Relaxed point defects in ZnSiN2 (Pna21)

Each is one defect in a periodic cell, named by the atoms that it adds and removes. Nearby atoms may have rearranged, and its site needn't be the most stable one. Unless it was free, the lattice is the bulk crystal's, which may come from another functional.

One interstitial Zn atom (N32Si16Zn17), loosely relaxed in r2SCAN:
65
Lattice="-5.2347 -6.2537 5.0218 5.2347 -6.2537 5.0218 -5.2347 6.2537 5.0218" pbc="T T T"
N -2.061 2.154 2.067
Zn -0.463 -0.78 2.54
N -0.389 -3.488 4.079
N -2.812 0.622 4.334
Zn 0.735 -5.095 4.525
N -3.165 -2.176 4.555
N -0.535 -0.898 4.585
Zn -4.781 0.81 4.939
Zn -4.814 -5.482 5.016
Zn -2.138 -3.934 4.989
Si 0.37 -2.304 5.018
Zn -2.148 2.381 4.995
Si -4.928 3.937 5.029
Zn 3.117 -3.878 5.063
Si -4.814 -2.382 5.081
Si -2.202 -0.795 5.051
Zn -0.597 -5.82 5.981
N -2.299 -6.878 6.708
N -4.934 3.802 6.736
N 2.868 -6.849 6.77
N -4.925 -2.563 6.793
N 0.273 -2.562 6.756
N -2.321 -0.65 6.767
N -4.674 -5.341 7.047
N -2.033 2.21 7.01
N -2.063 -4.103 7.075
N -4.659 0.979 7.085
Si -5.652 2.413 7.447
Zn -3.064 -8.617 7.53
Zn 2.192 -8.606 7.534
Si -3.021 -5.498 7.541
Zn -5.672 -0.789 7.516
Si -2.935 0.797 7.459
Si 2.231 -5.484 7.636
N 0.513 -5.369 7.62
Si -5.609 -3.954 7.561
Zn -3.059 -2.351 7.556
Zn -0.443 -0.803 7.554
Si -0.407 -3.892 7.651
Zn -0.39 -7.273 7.778
N -2.69 0.671 9.165
N -0.262 -9.99 9.27
N -2.887 -5.681 9.26
N -5.466 -3.852 9.284
N -8.177 0.581 9.255
N -0.43 -3.679 9.362
N -6.002 -1.263 9.423
N -8.533 -2.241 9.524
N -3.176 -8.444 9.575
N -3.232 -2.124 9.569
N -0.593 -0.926 9.58
N -0.559 -7.25 9.702
Si -7.571 -0.892 9.946
Zn -2.284 -3.897 10.036
Si -4.896 -2.396 10.02
Si -2.239 -7.057 10.079
Zn -4.77 -5.504 10.077
Si -2.263 -0.751 10.051
N -2.354 -6.884 11.792
N -4.929 -2.542 11.774
N -2.087 -4.092 12.043
N -4.683 -5.327 12.095
Zn -3.068 -8.628 12.533
Si -3.014 -5.484 12.553
Si -5.608 -3.931 12.56

One interstitial Zn atom (N32Si16Zn17, charge -2), loosely relaxed in r2SCAN:
65
Lattice="-5.2347 -6.2537 5.0218 5.2347 -6.2537 5.0218 -5.2347 6.2537 5.0218" pbc="T T T"
N -1.939 2.188 2.088
Zn -0.264 -0.765 2.548
N -0.165 -3.798 4.14
N -3.393 -1.983 4.298
N -2.765 0.613 4.337
Zn -2.235 -3.786 4.547
N -0.513 -0.938 4.557
Zn -4.792 -5.436 5.041
Si -4.927 -2.268 4.978
Zn -4.698 0.701 5.026
Si -4.839 3.891 5.016
Zn 0.407 -5.459 5.111
Zn 3.032 -3.872 5.096
Si 0.297 -2.403 5.056
Si -2.209 -0.925 5.095
Zn -2.155 2.358 5.06
Zn -1.879 -2.983 6.568
N -5.055 -2.381 6.723
N -4.967 3.72 6.726
N -2.531 -7.071 6.764
N 3.148 -6.845 6.82
N 0.344 -2.627 6.812
N -2.333 -0.491 6.795
N -4.567 -5.205 7.041
N -1.493 -4.873 6.981
N -4.682 0.925 7.038
N -7.321 2.181 7.045
N 0.891 -5.41 7.102
N -2.096 2.22 7.098
Zn 2.143 -8.521 7.371
Zn -0.505 -6.944 7.528
Si -2.925 -5.563 7.534
Si -5.512 -3.827 7.545
Zn -0.481 -0.82 7.547
Si -5.62 2.322 7.468
Zn -3.139 -8.68 7.63
Si 2.477 -5.505 7.641
Si -0.118 -4.142 7.624
Zn -5.752 -0.711 7.565
Si -3.018 0.833 7.577
Zn -3.331 -2.132 7.871
N -8.188 0.612 9.243
N -0.334 -9.98 9.304
N -2.97 -5.631 9.281
N -0.207 -3.815 9.318
N -5.479 -3.659 9.289
N -2.885 0.67 9.313
N -8.419 -2.191 9.532
N -3.225 -8.435 9.638
N -0.663 -7.148 9.553
N -0.548 -0.961 9.562
N -5.866 -0.898 9.611
Zn -2.223 -3.792 9.736
N -3.273 -1.989 9.863
Zn -4.835 -5.436 10.042
Si -2.307 -7.015 10.062
Si -7.543 -0.782 10.078
Si -2.185 -0.69 10.125
Si -4.932 -2.265 10.151
N -2.392 -6.855 11.788
N -5.059 -2.481 11.841
N -4.729 -5.275 12.09
Si -3.056 -5.458 12.531
Zn -2.997 -8.623 12.558
Si -5.674 -3.888 12.601

One interstitial Zn atom (N32Si16Zn17, charge -1, atomic moments summing to 0.6 μB), loosely relaxed in r2SCAN:
65
Lattice="-5.2347 -6.2537 5.0218 5.2347 -6.2537 5.0218 -5.2347 6.2537 5.0218" pbc="T T T"
N -2.051 2.162 2.114
Zn -0.465 -0.806 2.534
N -0.433 -3.423 4.035
N -2.82 0.612 4.303
N -3.167 -2.198 4.557
N -0.532 -0.882 4.586
Zn 1 -4.725 4.709
Zn -4.786 0.79 4.915
Zn -4.827 -5.491 5.025
Zn -2.079 -4.01 5.028
Si 0.371 -2.3 5.019
Si -2.21 -0.806 5.022
Zn -2.158 2.358 4.988
Si -4.906 3.912 5.005
Zn 3.136 -3.855 5.12
Si -4.819 -2.378 5.079
Zn -0.422 -5.861 5.778
N -2.344 -6.893 6.739
N -2.336 -0.663 6.731
N -4.944 3.77 6.707
N 2.872 -6.859 6.755
N -4.947 -2.55 6.8
N 0.242 -2.554 6.76
N -2.051 2.201 7.002
N -4.688 -5.341 7.059
N -2.119 -4.075 7.115
N -4.672 0.964 7.056
Si -2.956 0.772 7.443
Si -5.661 2.386 7.441
Zn -3.095 -8.628 7.531
Zn 2.19 -8.616 7.549
Si -3.03 -5.493 7.551
Si 2.203 -5.49 7.594
N 0.47 -5.439 7.616
Si -5.606 -3.949 7.581
Si -0.432 -3.94 7.593
Zn -3.073 -2.343 7.56
Zn -5.666 -0.771 7.559
Zn -0.473 -0.807 7.556
Zn -0.497 -7.25 7.732
N -2.629 0.604 9.097
N -0.278 -9.997 9.285
N -2.892 -5.66 9.276
N -5.469 -3.835 9.302
N -0.404 -3.692 9.319
N -8.203 0.566 9.256
N -8.499 -2.239 9.524
N -5.958 -1.21 9.51
N -3.18 -8.387 9.557
N -3.227 -2.143 9.585
N -0.573 -0.95 9.582
N -0.572 -7.261 9.688
Zn -2.254 -3.896 10.025
Si -7.572 -0.872 9.992
Si -2.248 -0.769 10.035
Si -2.237 -7.036 10.086
Zn -4.774 -5.497 10.085
Si -4.88 -2.407 10.057
N -2.354 -6.89 11.807
N -4.938 -2.55 11.802
N -2.101 -4.109 12.034
N -4.7 -5.33 12.102
Zn -3.095 -8.633 12.526
Si -3.03 -5.491 12.559
Si -5.632 -3.939 12.573
